Relaxed structures: bilayer B2S2O9

The layers stand free in vacuum.

One layer alone (2 B, 9 O and 2 S atoms), relaxed in r2SCAN+rVV10:
13
Lattice="4.1493 0 0 -2.0747 3.878 0 0 0 30.24" pbc="T T F"
O 0.137 2.986 15.783
O 3.914 0.252 17.033
S 0.735 3.104 17.051
O 1.412 1.863 17.586
B 0.74 0.608 18.109
O -0.232 3.474 18.164
O 0.145 0.733 19.345
O 1.842 1.871 20.526
B 0.74 0.86 20.581
O -0.663 3.482 21.104
S 2.809 2.241 21.64
O -0.236 1.215 21.658
O 2.211 2.359 22.907
